Relaxed structures: Au4Al with Pd on 2 of 16 Au sites and Ga on 2 of 4 Al sites

The cell and atoms relaxed within their starting symmetry. The learned potential PET-MAD chose the sites of any additives.

The crystal (Al2Au14Ga2Pd2), relaxed in r2SCAN:
{"group": "P2_1", "cell": {"a": 6.908, "b": 6.914, "c": 7.022, "beta": 90.54}, "sites": [["Al", "2a", 0.435, 0.1854, 0.3242], ["Au", "2a", 0.0482, 0.1343, 0.4618], ["Au", "2a", 0.1242, 0.4623, 0.2083], ["Au", "2a", 0.178, 0.0651, 0.0668], ["Au", "2a", 0.2197, 0.7029, 0.8584], ["Au", "2a", 0.2917, 0.8015, 0.3725], ["Au", "2a", 0.3945, 0.0382, 0.7], ["Au", "2a", 0.4496, 0.3659, 0.9605], ["Ga", "2a", 0.0716, 0.3129, 0.8027], ["Pd", "2a", 0.3202, 0.4313, 0.5692]]}
